Relaxed structures from a DFT study of As on Ga's site near the interface of Al2O3 on As-terminated In0.5Ga0.5As(001)

They can include metastable forms and reference structures, such as a clean host or a free molecule. Learned potentials proposed many of the starting structures, and made any amorphous part.

A periodic cell (Al58As57Ga23H4In24O81, charge +1, net moment 1 μB), relaxed in r2SCAN:
247
Lattice="11.849 0 0 0 11.7451 0 -0.5169 -0.4714 31.2563" pbc="T T T"
As 0.918 0.76 0.23
As 7.912 2.076 0.222
As 4.115 4.722 0.183
As 8.124 7.729 0.26
As 10.632 4.872 0.372
H 5.212 5.76 0.365
As 0.649 6.544 0.429
As 9.563 9.721 0.629
As 3.982 9.945 0.639
In 11.781 2.806 1.548
Ga 8.504 0.033 1.746
In 5.716 2.986 1.661
In 5.956 8.642 1.697
Ga 2.613 11.678 1.737
Ga 2.57 5.723 1.837
In 11.664 8.639 1.844
Ga 9.019 5.958 1.872
As 4.102 1.436 3.08
As 10.066 1.43 3.078
As 7.378 4.456 3.09
As 4.11 7.248 3.117
As 1.395 4.173 3.275
As 1.372 10.165 3.258
As 7.284 10.231 3.294
As 10.147 7.331 3.508
Ga 8.696 2.877 4.563
In 5.648 0.015 4.668
In 11.659 0.046 4.673
Ga 2.727 2.769 4.736
In 5.707 5.776 4.65
Ga 2.744 8.682 4.657
In 11.707 5.678 4.774
Ga 8.71 8.807 4.808
As 7.372 1.384 6.085
As 4.16 4.26 6.129
As 7.344 7.217 6.128
As 4.177 10.114 6.116
As 1.587 1.192 6.188
As 10.047 4.229 6.155
As 1.482 7.185 6.164
As 10.12 10.259 6.176
In -0.073 2.719 7.466
Ga 8.723 -0.08 7.627
In 5.789 2.822 7.583
Ga 2.835 5.719 7.636
Ga 8.708 5.74 7.6
In 11.696 8.682 7.567
In 5.8 8.651 7.652
As 3.619 10.808 8.453
As 10.11 1.391 9.03
As 1.393 4.273 9.03
As 7.341 4.298 9.105
As 4.155 7.189 9.096
As 10.073 7.231 9.068
As 7.364 10.201 9.092
As 4.192 1.38 9.154
As 1.4 10.07 9.212
Ga 8.76 2.834 10.513
In 11.632 5.704 10.528
In 11.647 -0.049 10.572
Ga 2.724 2.857 10.553
In 5.723 5.741 10.599
Ga 8.723 8.724 10.554
In 5.832 -0.094 10.675
Ga 2.77 8.547 10.653
As 1.41 1.393 12.023
As 10.094 4.221 12.05
As 7.337 7.238 12.007
As 4.214 10.052 12.008
As 10.121 10.162 12.039
As 7.448 1.433 12.06
As 4.146 4.228 12.062
As 1.361 7.102 12.062
Ga 2.823 -0.167 13.321
Ga 8.676 5.719 13.413
Ga 8.813 -0.025 13.507
Ga 2.694 5.632 13.525
In -0.169 8.646 13.53
In -0.159 2.801 13.62
In 5.821 2.838 13.574
In 5.784 8.638 13.616
As 4.159 1.245 14.797
As 1.445 10.249 14.824
As 4.03 7.105 14.936
As 9.984 7.139 14.888
As 7.447 10.27 14.899
As 7.335 4.426 15.062
As 10.155 1.34 15.168
As 1.402 4.23 15.172
Ga 2.867 8.85 16.274
Ga 8.803 8.778 16.336
In 5.645 -0.21 16.37
Ga 2.795 2.503 16.427
Ga 8.709 2.931 16.473
In 11.538 5.782 16.501
In -0.067 -0.24 16.636
In 5.531 5.714 16.593
As 0.778 7.967 17.508
As 6.598 7.969 17.512
H 8.431 0.327 17.733
As 2.147 0.563 17.8
As 7.323 1.363 17.76
As 4.564 3.506 17.771
As 10.666 9.457 17.946
As 4.681 9.597 17.861
As 9.981 4.502 18.239
H 1.115 7.681 18.958
Al 2.993 3.952 19.437
O 9.59 -0.26 19.732
O 1.389 4.658 19.746
O 6.862 5.888 19.821
Al -0.179 3.732 19.854
Al 6.905 7.836 19.909
O -0.013 1.944 19.955
Al 8.618 5.701 19.963
Al 1.566 1.045 20.086
Al 7.453 1.738 20.187
O 6.923 9.606 20.192
O 4.502 0.351 20.311
O 8.762 7.474 20.393
Al 10.389 1.034 20.486
O 9.125 2.321 20.509
Al 8.316 10.659 20.514
O 3.802 5.16 20.56
Al 5.608 10.815 20.615
Al 4.489 1.966 20.747
O 2.727 2.499 20.661
O 6.087 2.795 20.698
O 7.111 0.161 20.943
Al 5.458 5.74 20.873
Al 2.109 5.838 21.039
O 5.436 7.507 21.085
O 1.14 -0.129 21.289
O 2.612 7.513 21.415
O 11.131 3.852 21.58
O 8.727 4.947 21.591
O 0.365 6.385 21.602
Al 9.839 8.234 21.649
O -0.316 8.886 21.849
O 9.118 9.858 21.873
Al 9.323 3.312 22.002
Al 4.124 8.308 22.01
O 4.712 10.027 22.006
O 10.487 0.721 22.267
O 6.226 5.122 22.402
Al 1.062 7.84 22.406
Al 0.647 10.391 22.372
O 4.404 2.644 22.491
Al 6.167 3.322 22.451
O 1.966 4.752 22.495
O 7.781 2.539 22.63
Al 0.165 4.978 22.62
Al 2.694 3.181 22.707
Al 7.914 5.891 22.906
O 9.279 7.15 22.977
O 1.916 9.381 23.053
Al 9.73 10.843 23.205
Al 11.398 1.826 23.326
O 1.227 2.4 23.293
Al 4.776 10.961 23.567
O 5.877 0.727 23.739
O 10.084 2.98 23.661
O 4.087 7.706 23.718
O 11.403 10.725 23.819
O 8.459 0.006 23.995
Al 7.461 1.463 23.996
O 3.517 0.496 24.107
O 1.217 7.275 24.11
O 7.082 7.051 24.215
O 6.104 3.135 24.304
O 11.425 5.152 24.308
Al 4.619 1.926 24.411
O 8.3 4.842 24.369
O 6.117 9.986 24.357
O 9.048 9.425 24.527
O 3.208 3.284 24.598
Al 8.8 7.705 24.608
Al 2.566 8.544 24.577
Al 5.388 7.175 24.771
Al 9.94 4.275 24.881
O 3.749 9.95 24.853
Al 7.7 10.432 24.943
O -0.053 1.397 25.015
Al 6.668 4.614 25.089
Al 1.514 2.385 25.187
O 5.109 5.468 25.255
Al 0.813 6.026 25.327
Al -0.14 -0.296 25.395
Al 3.002 -0.312 25.663
O 7.891 1.646 25.79
Al 3.598 4.598 25.784
O 2.483 5.892 25.939
O 9.557 6.948 25.946
Al 5.304 9.836 25.978
O 1.339 10.725 25.952
O 4.924 1.947 26.244
O 0.975 3.7 26.209
O 2.436 1.292 26.267
O 5.322 8.076 26.308
O 9.849 3.438 26.431
O 2.224 8.423 26.352
O 10.305 0.013 26.476
Al 9.52 1.645 26.579
O 7.09 10.256 26.583
Al 6.543 2.308 26.733
O 6.808 4.071 26.736
O 0.291 6.664 26.92
O 4.397 11.094 26.876
Al 10.583 7.524 27.215
O 11.138 9.22 27.267
O 3.504 3.835 27.43
Al 1.124 9.538 27.358
Al 3.49 2.018 27.51
Al 2.146 6.948 27.475
Al 1.093 3.643 27.952
Al 5.207 7.592 28.033
Al 10.601 10.795 27.98
Al 7.661 10.011 28.247
Al 9.68 3.69 28.275
Al 6.745 4.811 28.333
O 3.832 6.508 28.254
O 9.367 1.914 28.355
O 6.88 1.999 28.402
O 6.583 6.548 28.414
O 8.356 8.455 28.375
O 0.435 11.102 28.395
O 1.83 2.116 28.596
Al 4.734 11.213 28.634
O 11.341 4.094 28.655
O 8.452 4.886 28.748
O 1.683 5.271 28.679
O 1.754 8.409 28.704
O 9.028 11.098 28.713
O 10.307 6.746 28.806
O 4.687 9.121 28.782
O 4.426 1.32 28.891
Al 3.613 4.863 28.954
O 6.521 11.159 29.01
Al 8.417 6.836 29.054
Al 7.99 0.798 29.186
O 5.409 4.072 29.204
O 2.945 11.011 29.161
Al 1.53 0.452 29.335
Al -0.098 5.735 29.28
Al 3.053 9.254 29.555
Al 5.656 2.329 29.677
H 9.441 9.453 30.45

A periodic cell (Al58As57Ga23H4In24O81, charge +1, net moment 1 μB), relaxed in r2SCAN:
247
Lattice="11.849 0 0 0 11.7451 0 -0.5169 -0.4714 31.2563" pbc="T T T"
As 0.927 0.724 0.224
As 7.965 2.049 0.225
As 4.123 4.632 0.166
As 8.169 7.703 0.251
As 10.65 4.817 0.385
H 5.209 5.678 0.369
As 0.67 6.483 0.443
As 9.62 9.689 0.617
As 4.016 9.94 0.64
In 11.799 2.755 1.558
Ga 8.553 -0.001 1.738
In 5.759 2.929 1.658
In 5.989 8.605 1.676
Ga 2.619 11.662 1.741
Ga 2.593 5.638 1.833
Ga 9.047 5.924 1.874
In 11.702 8.593 1.853
As 4.191 1.343 3.082
As 10.109 1.383 3.116
As 7.411 4.411 3.086
As 4.139 7.183 3.056
As 1.414 4.099 3.308
As 1.459 10.081 3.257
As 7.33 10.196 3.258
As 10.175 7.293 3.514
Ga 8.688 2.825 4.58
In 5.754 5.774 4.622
In 11.634 11.575 4.63
Ga 2.941 2.793 4.675
Ga 2.95 8.676 4.677
In 5.614 11.536 4.722
In 11.745 5.659 4.794
Ga 8.71 8.769 4.789
As 7.311 1.344 6.049
As 1.424 1.374 6.076
As 4.189 4.312 6.147
As 9.983 4.282 6.136
As 1.503 7.219 6.126
As 7.281 7.278 6.141
As 10.069 10.225 6.216
As 3.942 10.253 6.217
In 5.644 8.798 7.522
Ga 8.672 -0.038 7.622
In 5.792 2.832 7.572
In 11.633 2.856 7.582
Ga 2.79 5.766 7.633
Ga 8.65 5.803 7.596
In 11.702 8.681 7.569
As 1.964 0.678 8.42
As 7.319 10.182 9.033
As 10.071 1.363 9.079
As 1.411 4.308 9.07
As 7.327 4.317 9.098
As 4.181 7.218 9.051
As 10.056 7.25 9.067
As 4.19 1.431 9.178
As 1.411 10.115 9.16
Ga 8.722 2.845 10.521
In 11.619 5.74 10.543
Ga 8.678 8.738 10.537
In 11.609 -0.128 10.621
Ga 2.797 2.923 10.62
In 5.714 5.774 10.582
Ga 2.847 8.61 10.574
In 5.782 11.582 10.612
As 1.381 1.425 12.003
As 7.346 1.442 12.011
As 10.07 4.24 12.046
As 1.355 7.215 11.999
As 7.312 7.261 12.008
As 4.18 10.085 12.021
As 4.139 4.335 12.119
As 10.022 10.173 12.079
Ga 2.776 -0.114 13.319
Ga 8.658 5.742 13.411
Ga 8.727 0.015 13.499
Ga 2.654 5.736 13.517
In -0.2 8.684 13.525
In -0.178 2.825 13.615
In 5.791 2.873 13.579
In 5.758 8.664 13.616
As 4.133 1.272 14.797
As 1.421 10.279 14.826
As 9.966 7.163 14.887
As 7.399 10.301 14.912
As 3.999 7.161 14.956
As 10.112 1.368 15.143
As 1.377 4.285 15.148
As 7.318 4.452 15.063
Ga 8.778 8.807 16.329
Ga 2.84 8.895 16.3
In 5.608 -0.177 16.39
Ga 2.774 2.556 16.409
Ga 8.693 2.955 16.472
In 11.517 5.808 16.504
In -0.104 -0.206 16.619
In 5.506 5.742 16.587
As 0.751 7.998 17.514
As 6.578 7.99 17.517
H 8.417 0.342 17.721
As 2.113 0.612 17.78
As 7.313 1.383 17.759
As 4.556 3.529 17.754
As 10.638 9.489 17.939
As 4.668 9.624 17.89
As 9.982 4.506 18.242
H 1.079 7.719 18.967
Al 2.997 3.951 19.438
O 9.58 -0.251 19.735
O 1.393 4.658 19.751
O 6.865 5.887 19.819
Al -0.176 3.734 19.858
Al 6.908 7.833 19.912
O -0.013 1.947 19.966
Al 8.622 5.699 19.966
Al 1.569 1.049 20.085
Al 7.453 1.739 20.187
O 6.926 9.601 20.198
O 4.489 0.347 20.313
O 8.765 7.472 20.395
Al 10.388 1.037 20.49
O 9.125 2.325 20.512
Al 8.311 10.66 20.519
O 3.807 5.154 20.566
Al 5.597 10.807 20.599
O 2.734 2.5 20.666
O 6.084 2.792 20.7
Al 4.49 1.957 20.763
O 7.1 0.16 20.934
Al 5.463 5.735 20.875
Al 2.115 5.834 21.045
O 5.441 7.501 21.088
O 1.148 -0.134 21.282
O 2.618 7.509 21.417
O 11.134 3.854 21.584
O 8.729 4.945 21.594
O 0.371 6.382 21.606
Al 9.843 8.233 21.65
O -0.309 8.884 21.849
O 9.123 9.858 21.873
Al 9.327 3.311 22.006
Al 4.13 8.303 22.011
O 4.714 10.022 22.004
O 10.493 0.72 22.269
O 6.231 5.118 22.405
Al 1.068 7.836 22.41
Al 0.658 10.388 22.369
O 4.41 2.637 22.5
Al 6.172 3.318 22.455
O 1.971 4.748 22.501
O 7.786 2.534 22.632
Al 0.17 4.976 22.625
Al 2.699 3.177 22.712
Al 7.92 5.889 22.91
O 9.289 7.146 22.978
O 1.923 9.377 23.055
Al 9.741 10.839 23.205
Al 11.404 1.823 23.33
O 1.235 2.393 23.297
Al 4.786 10.954 23.566
O 5.886 0.721 23.74
O 10.09 2.977 23.665
O 4.095 7.698 23.719
O 11.415 10.724 23.816
O 8.467 0.001 23.996
Al 7.468 1.457 23.998
O 3.527 0.488 24.109
O 1.226 7.27 24.114
O 7.093 7.049 24.217
O 6.112 3.128 24.307
O 11.435 5.146 24.314
Al 4.629 1.918 24.415
O 8.308 4.838 24.372
O 6.128 9.979 24.355
O 9.062 9.42 24.527
O 3.217 3.276 24.603
Al 8.814 7.699 24.612
Al 2.576 8.538 24.578
Al 5.398 7.166 24.77
Al 9.948 4.273 24.886
O 3.761 9.942 24.853
Al 7.711 10.424 24.941
O -0.047 1.392 25.021
Al 6.679 4.603 25.094
Al 1.524 2.377 25.191
O 5.121 5.46 25.259
Al 0.824 6.02 25.331
Al -0.127 -0.303 25.395
Al 3.014 -0.321 25.663
O 7.902 1.637 25.793
Al 3.61 4.59 25.787
O 2.495 5.884 25.941
O 9.574 6.938 25.947
Al 5.316 9.826 25.977
O 1.351 10.715 25.95
O 4.938 1.936 26.248
O 0.987 3.691 26.214
O 2.448 1.282 26.27
O 5.332 8.066 26.309
O 9.861 3.43 26.433
O 2.24 8.414 26.355
O 10.317 0 26.475
Al 9.535 1.635 26.576
O 7.104 10.241 26.582
Al 6.557 2.296 26.742
O 6.822 4.06 26.74
O 0.306 6.655 26.926
O 4.41 11.084 26.876
Al 10.595 7.515 27.223
O 11.154 9.209 27.27
O 3.519 3.823 27.432
Al 1.14 9.528 27.359
Al 3.505 2.005 27.513
Al 2.161 6.94 27.478
Al 1.108 3.63 27.956
Al 5.221 7.581 28.033
Al 10.617 10.784 27.979
Al 7.681 9.995 28.244
Al 9.697 3.676 28.277
Al 6.764 4.805 28.334
O 3.847 6.495 28.258
O 9.382 1.9 28.353
O 6.895 1.989 28.413
O 6.601 6.542 28.414
O 8.386 8.44 28.364
O 0.452 11.093 28.392
O 1.846 2.103 28.6
Al 4.751 11.2 28.634
O 11.356 4.08 28.66
O 8.471 4.877 28.75
O 1.699 5.259 28.684
O 1.77 8.399 28.707
O 9.044 11.083 28.713
O 10.331 6.733 28.815
O 4.702 9.11 28.782
O 4.444 1.308 28.895
Al 3.63 4.847 28.954
O 6.539 11.145 29.007
Al 8.439 6.825 29.058
Al 8.007 0.782 29.185
O 5.429 4.065 29.206
O 2.962 11 29.162
Al 1.546 0.439 29.334
Al -0.076 5.719 29.284
Al 3.069 9.243 29.559
Al 5.668 2.322 29.686
H 9.508 9.407 30.437

A periodic cell (Al58As57Ga23H4In24O81, charge +2), relaxed in HSE06:
247
Lattice="11.849 0 0 0 11.7451 0 -0.5169 -0.4714 31.2563" pbc="T T T"
As 0.926 0.729 0.217
As 7.966 2.068 0.244
As 4.161 4.747 0.218
As 8.107 7.734 0.278
As 10.641 4.827 0.403
H 5.252 5.788 0.417
As 0.655 6.479 0.475
As 3.455 9.329 0.637
As 9.574 9.689 0.656
In 11.809 2.75 1.537
In 5.795 8.727 1.52
In 5.741 2.974 1.63
Ga 2.666 11.473 1.562
Ga 8.505 0.004 1.742
In 11.689 8.596 1.834
Ga 2.613 5.722 1.896
Ga 9.006 5.937 1.864
As 4.131 1.327 2.969
As 10.093 1.392 3.104
As 7.384 4.417 3.109
As 4.184 7.216 3.185
As 7.219 10.17 3.217
As 1.398 4.101 3.303
As 1.384 10.136 3.258
As 10.145 7.3 3.503
In 5.678 -0.005 4.606
Ga 2.927 2.756 4.625
Ga 8.703 2.845 4.555
Ga 2.734 8.625 4.64
In 11.555 11.563 4.624
In 5.719 5.733 4.668
Ga 8.637 8.752 4.746
In 11.707 5.649 4.756
As 1.421 1.298 6.107
As 7.345 1.373 6.073
As 10.032 4.231 6.15
As 4.135 10.173 6.137
As 4.181 4.225 6.156
As 1.442 7.175 6.165
As 7.27 7.241 6.151
As 10.017 10.182 6.195
Ga 8.666 -0.082 7.601
In 5.794 2.8 7.595
In 11.649 2.796 7.637
Ga 2.793 5.703 7.599
Ga 8.669 5.759 7.59
In 11.633 8.64 7.56
As 2.759 11.598 7.621
In 5.739 8.691 7.694
As 4.155 1.308 9.095
As 10.041 1.34 9.069
As 1.394 4.285 9.062
As 7.316 4.301 9.102
As 4.137 7.166 9.065
As 10.046 7.209 9.087
As 1.386 10.138 9.09
As 7.347 10.186 9.089
Ga 8.71 2.834 10.53
In 11.622 -0.074 10.582
Ga 2.708 2.829 10.556
In 5.704 5.741 10.6
In 11.611 5.71 10.559
Ga 2.827 8.603 10.568
Ga 8.695 8.703 10.57
In 5.778 11.562 10.641
As 1.371 1.39 12.016
As 7.347 1.422 12.013
As 4.13 4.225 12.042
As 10.07 4.212 12.048
As 1.351 7.189 11.985
As 7.301 7.234 12.014
As 4.182 10.051 12.014
As 10.084 10.155 12.038
Ga 2.791 -0.151 13.326
Ga 8.651 5.711 13.416
Ga 8.754 -0.013 13.484
Ga 2.668 5.674 13.475
In -0.191 8.656 13.528
In -0.19 2.807 13.631
In 5.79 2.844 13.585
In 5.76 8.636 13.631
As 4.136 1.253 14.797
As 1.415 10.257 14.813
As 4.005 7.114 14.921
As 9.968 7.142 14.87
As 7.402 10.286 14.894
As 10.11 1.345 15.147
As 1.374 4.27 15.132
As 7.309 4.427 15.06
Ga 8.774 8.785 16.311
Ga 2.844 8.867 16.264
In 5.618 -0.185 16.393
Ga 2.77 2.542 16.411
Ga 8.691 2.942 16.495
In 11.516 5.797 16.499
In -0.095 -0.221 16.614
In 5.502 5.726 16.583
As 0.741 7.992 17.479
As 6.572 7.976 17.498
H 8.423 0.331 17.737
As 4.566 3.521 17.733
As 2.125 0.575 17.761
As 7.313 1.366 17.781
As 4.666 9.593 17.838
As 10.637 9.478 17.901
As 9.993 4.503 18.242
H 1.071 7.712 18.929
Al 3.021 3.947 19.446
O 9.608 -0.236 19.731
O 1.418 4.658 19.751
O 6.878 5.909 19.818
Al -0.152 3.742 19.869
Al 6.916 7.852 19.906
O 0.002 1.957 19.952
Al 8.63 5.719 19.975
Al 1.573 1.047 20.07
Al 7.466 1.747 20.223
O 6.942 9.627 20.174
O 4.54 0.338 20.308
O 8.776 7.492 20.391
Al 10.406 1.052 20.497
O 9.139 2.34 20.514
Al 8.342 10.673 20.51
O 2.763 2.478 20.616
O 3.83 5.161 20.557
O 6.081 2.785 20.713
Al 5.65 10.828 20.659
Al 4.495 1.939 20.787
Al 5.479 5.755 20.875
O 7.143 0.165 20.97
Al 2.14 5.835 21.046
O 5.456 7.521 21.083
O 1.136 -0.132 21.263
O 2.641 7.514 21.411
O 11.155 3.863 21.59
O 8.746 4.96 21.596
O 0.401 6.38 21.601
Al 9.842 8.245 21.661
O -0.306 8.879 21.844
O 9.139 9.874 21.87
Al 9.342 3.325 22.01
Al 4.144 8.319 22.015
O 4.745 10.035 22.027
O 10.504 0.745 22.273
O 6.245 5.128 22.399
Al 1.086 7.844 22.39
Al 0.65 10.394 22.357
O 4.407 2.647 22.508
Al 6.176 3.329 22.462
O 1.997 4.757 22.503
O 7.793 2.549 22.63
Al 0.198 4.983 22.633
Al 2.722 3.205 22.78
Al 7.928 5.891 22.918
O 9.271 7.165 22.982
O 1.931 9.391 23.028
Al 9.736 10.846 23.218
Al 11.418 1.845 23.33
O 1.248 2.419 23.315
Al 4.797 10.972 23.591
O 5.898 0.744 23.747
O 10.105 2.999 23.665
O 4.107 7.72 23.719
O 11.413 10.731 23.81
O 8.476 0.019 24.013
Al 7.48 1.478 24.005
O 3.546 0.508 24.126
O 1.239 7.289 24.092
O 7.089 7.037 24.243
O 6.122 3.151 24.312
O -0.393 5.162 24.322
Al 4.646 1.932 24.438
O 8.322 4.85 24.379
O 6.133 10.005 24.38
O 9.048 9.434 24.517
O 3.229 3.292 24.624
Al 8.806 7.712 24.62
Al 2.582 8.563 24.554
Al 5.392 7.18 24.787
Al 9.964 4.286 24.889
O 3.766 9.962 24.855
O -0.034 1.398 25.011
Al 7.715 10.446 24.959
Al 6.681 4.638 25.096
Al 1.527 2.378 25.215
O 5.11 5.475 25.264
Al 0.824 6.078 25.329
Al -0.126 -0.291 25.389
Al 3.024 -0.305 25.673
O 7.909 1.664 25.799
Al 3.604 4.608 25.81
O 1.356 10.737 25.94
O 2.481 5.894 25.95
O 9.582 6.98 25.957
Al 5.322 9.839 25.994
O 0.996 3.673 26.247
O 2.464 1.293 26.285
O 4.951 1.962 26.261
O 5.331 8.082 26.322
O 2.225 8.43 26.311
O 9.868 3.449 26.439
O 10.332 0.033 26.483
Al 9.539 1.66 26.586
O 7.114 10.247 26.597
Al 6.567 2.335 26.743
O 6.821 4.098 26.745
O 0.308 6.682 26.935
O 4.415 11.098 26.884
Al 10.598 7.542 27.239
O 11.154 9.238 27.27
Al 1.141 9.545 27.336
Al 3.513 2.027 27.526
O 3.527 3.845 27.451
Al 2.168 6.987 27.463
Al 1.114 3.636 27.981
Al 10.637 10.815 27.984
Al 5.22 7.609 28.052
Al 9.697 3.703 28.281
Al 6.761 4.832 28.346
O 3.842 6.523 28.255
Al 7.694 10.017 28.257
O 9.385 1.926 28.359
O 6.911 2.026 28.414
O 6.596 6.566 28.439
O 8.39 8.463 28.407
O 0.475 11.109 28.385
O 1.865 2.116 28.623
Al 4.763 11.213 28.641
O 11.357 4.096 28.676
O 1.702 5.259 28.717
O 1.792 8.439 28.654
O 9.061 11.107 28.718
O 8.469 4.901 28.76
O 10.338 6.752 28.83
O 4.722 9.147 28.796
O 4.461 1.329 28.898
Al 3.618 4.883 28.963
O 6.559 11.18 29.012
Al 8.438 6.845 29.081
Al 8.013 0.804 29.178
O 5.429 4.087 29.227
O 2.996 11.031 29.205
Al 1.568 0.445 29.336
Al -0.068 5.734 29.29
Al 3.074 9.267 29.575
Al 5.68 2.344 29.671
H 9.429 9.458 30.478

A periodic cell (Al58As57Ga23H4In24O81, charge +1, net moment 1 μB), relaxed in HSE06:
247
Lattice="11.849 0 0 0 11.7451 0 -0.5169 -0.4714 31.2563" pbc="T T T"
As 0.926 0.73 0.216
As 7.951 2.068 0.236
As 4.149 4.712 0.194
As 8.113 7.733 0.268
As 10.642 4.823 0.391
H 5.245 5.748 0.393
As 0.651 6.485 0.471
As 3.458 9.333 0.634
As 9.586 9.685 0.644
In 11.803 2.749 1.544
In 5.793 8.719 1.532
In 5.727 2.948 1.649
Ga 2.659 11.467 1.577
Ga 8.508 -0.002 1.728
In 11.69 8.596 1.85
Ga 2.614 5.711 1.871
Ga 9.005 5.928 1.856
As 4.119 1.31 2.989
As 10.078 1.385 3.09
As 7.38 4.408 3.103
As 4.188 7.181 3.158
As 7.236 10.167 3.202
As 1.401 4.115 3.283
As 1.388 10.127 3.272
As 10.142 7.287 3.501
In 5.669 -0.052 4.618
Ga 2.881 2.748 4.633
Ga 8.691 2.83 4.561
Ga 2.77 8.603 4.629
In 11.555 11.583 4.622
In 5.715 5.717 4.675
In 11.71 5.641 4.762
Ga 8.643 8.746 4.75
As 1.371 1.331 6.068
As 7.327 1.361 6.078
As 10.023 4.228 6.149
As 4.16 10.1 6.103
As 4.174 4.206 6.159
As 1.448 7.172 6.162
As 7.278 7.225 6.151
As 10.03 10.178 6.195
Ga 8.669 -0.088 7.603
In 5.785 2.79 7.628
In 11.654 2.795 7.616
Ga 2.795 5.696 7.602
Ga 8.675 5.755 7.594
In 11.651 8.644 7.58
As 2.772 11.596 7.626
In 5.741 8.679 7.676
As 10.055 1.335 9.069
As 1.401 4.272 9.07
As 7.329 4.299 9.104
As 4.139 7.163 9.072
As 10.049 7.207 9.087
As 1.386 10.102 9.132
As 7.34 10.183 9.091
As 4.19 1.345 9.172
Ga 8.721 2.827 10.531
In 11.637 -0.095 10.578
Ga 2.748 2.84 10.576
In 5.709 5.736 10.597
In 11.622 5.71 10.554
Ga 2.81 8.593 10.576
Ga 8.699 8.707 10.567
In 5.79 11.582 10.653
As 1.379 1.39 12.015
As 7.372 1.417 12.036
As 1.358 7.172 12.011
As 7.304 7.233 12.017
As 4.187 10.048 12.014
As 10.085 10.162 12.05
As 4.135 4.249 12.077
As 10.079 4.213 12.053
Ga 2.795 -0.153 13.323
Ga 8.657 5.713 13.416
Ga 8.769 -0.014 13.5
Ga 2.673 5.679 13.504
In -0.185 8.658 13.526
In -0.177 2.802 13.626
In 5.798 2.843 13.582
In 5.76 8.637 13.626
As 4.14 1.253 14.801
As 1.424 10.255 14.824
As 4.01 7.124 14.947
As 9.973 7.144 14.878
As 7.408 10.28 14.901
As 1.379 4.26 15.15
As 7.315 4.427 15.066
As 10.127 1.347 15.161
Ga 8.782 8.786 16.318
Ga 2.85 8.872 16.286
In 5.625 -0.188 16.387
Ga 2.776 2.534 16.419
Ga 8.7 2.944 16.49
In 11.521 5.797 16.498
In -0.083 -0.222 16.622
In 5.511 5.724 16.59
As 0.744 7.99 17.493
As 6.576 7.978 17.508
H 8.428 0.334 17.737
As 2.135 0.574 17.78
As 7.318 1.369 17.774
As 4.569 3.514 17.751
As 10.644 9.478 17.915
As 4.679 9.604 17.861
As 9.993 4.51 18.247
H 1.069 7.701 18.943
Al 3.016 3.951 19.447
O 9.601 -0.232 19.737
O 1.415 4.662 19.752
O 6.88 5.907 19.824
Al -0.156 3.746 19.868
Al 6.917 7.851 19.909
O -0.001 1.96 19.958
Al 8.633 5.719 19.976
Al 1.572 1.051 20.08
Al 7.467 1.748 20.208
O 6.942 9.624 20.185
O 4.525 0.35 20.313
O 8.776 7.492 20.395
Al 10.403 1.055 20.5
O 9.137 2.342 20.517
Al 8.334 10.677 20.514
O 2.754 2.493 20.645
O 3.827 5.166 20.559
Al 5.633 10.827 20.633
O 6.091 2.793 20.71
Al 4.5 1.955 20.774
Al 5.478 5.755 20.877
O 7.129 0.169 20.955
Al 2.137 5.84 21.045
O 5.454 7.52 21.086
O 1.13 -0.126 21.273
O 2.638 7.519 21.407
O 11.153 3.866 21.59
O 8.746 4.962 21.599
O 0.398 6.384 21.6
Al 9.839 8.251 21.661
O -0.309 8.884 21.845
O 9.136 9.88 21.873
Al 9.341 3.327 22.013
Al 4.143 8.322 22.011
O 4.737 10.038 22.017
O 10.501 0.747 22.276
O 6.245 5.13 22.401
Al 1.083 7.849 22.388
Al 0.644 10.397 22.363
O 4.415 2.653 22.502
Al 6.181 3.33 22.46
O 1.996 4.761 22.5
O 7.796 2.551 22.636
Al 0.198 4.985 22.631
Al 2.719 3.2 22.747
Al 7.927 5.894 22.919
O 9.268 7.17 22.982
O 1.927 9.395 23.028
Al 9.733 10.851 23.22
Al 11.418 1.848 23.328
O 1.246 2.424 23.303
Al 4.794 10.976 23.582
O 5.895 0.746 23.749
O 10.106 3.001 23.667
O 4.104 7.723 23.715
O 11.408 10.731 23.815
O 8.47 0.023 24.012
Al 7.475 1.483 24.01
O 3.542 0.512 24.117
O 1.238 7.292 24.087
O 7.086 7.039 24.241
O 6.123 3.152 24.31
O -0.397 5.167 24.318
Al 4.641 1.937 24.432
O 8.321 4.853 24.379
O 6.128 10.005 24.371
O 9.043 9.438 24.517
O 3.227 3.294 24.611
Al 8.802 7.716 24.62
Al 2.579 8.566 24.554
Al 5.388 7.181 24.783
O 3.763 9.966 24.848
Al 9.964 4.289 24.892
O -0.024 1.399 25.003
Al 7.708 10.449 24.954
Al 6.679 4.64 25.093
Al 1.532 2.385 25.202
O 5.107 5.475 25.257
Al 0.822 6.081 25.323
Al -0.125 -0.285 25.392
Al 3.023 -0.3 25.667
O 7.904 1.666 25.801
Al 3.598 4.608 25.801
O 2.48 5.898 25.942
O 1.357 10.74 25.935
O 9.58 6.982 25.952
Al 5.317 9.842 25.988
O 0.996 3.68 26.233
O 2.463 1.298 26.276
O 4.945 1.97 26.255
O 5.326 8.085 26.315
O 2.226 8.432 26.309
O 9.865 3.451 26.44
O 10.332 0.043 26.481
Al 9.53 1.665 26.594
O 7.107 10.248 26.591
Al 6.56 2.339 26.745
O 6.82 4.101 26.741
O 0.304 6.694 26.919
O 4.414 11.103 26.875
Al 10.595 7.547 27.236
O 11.151 9.244 27.264
Al 1.14 9.549 27.335
O 3.517 3.848 27.444
Al 3.506 2.03 27.524
Al 2.16 6.984 27.464
Al 1.115 3.646 27.969
Al 5.213 7.613 28.047
Al 10.633 10.82 27.982
O 3.839 6.524 28.249
Al 9.696 3.706 28.29
Al 6.76 4.841 28.34
Al 7.691 10.018 28.251
O 9.379 1.931 28.363
O 6.904 2.026 28.412
O 6.594 6.575 28.429
O 8.395 8.465 28.389
O 0.472 11.115 28.377
O 1.859 2.121 28.611
Al 4.757 11.216 28.635
O 11.359 4.1 28.667
O 1.695 5.274 28.701
O 1.788 8.443 28.65
O 9.054 11.113 28.708
O 8.467 4.908 28.753
O 10.339 6.755 28.824
O 4.715 9.152 28.784
O 4.458 1.333 28.89
Al 3.619 4.884 28.96
O 6.553 11.177 29.004
Al 8.439 6.854 29.085
Al 8.002 0.805 29.184
O 5.428 4.093 29.211
O 2.989 11.034 29.192
Al 1.562 0.451 29.338
Al -0.075 5.734 29.303
Al 3.07 9.271 29.576
Al 5.673 2.35 29.676
H 9.463 9.434 30.467
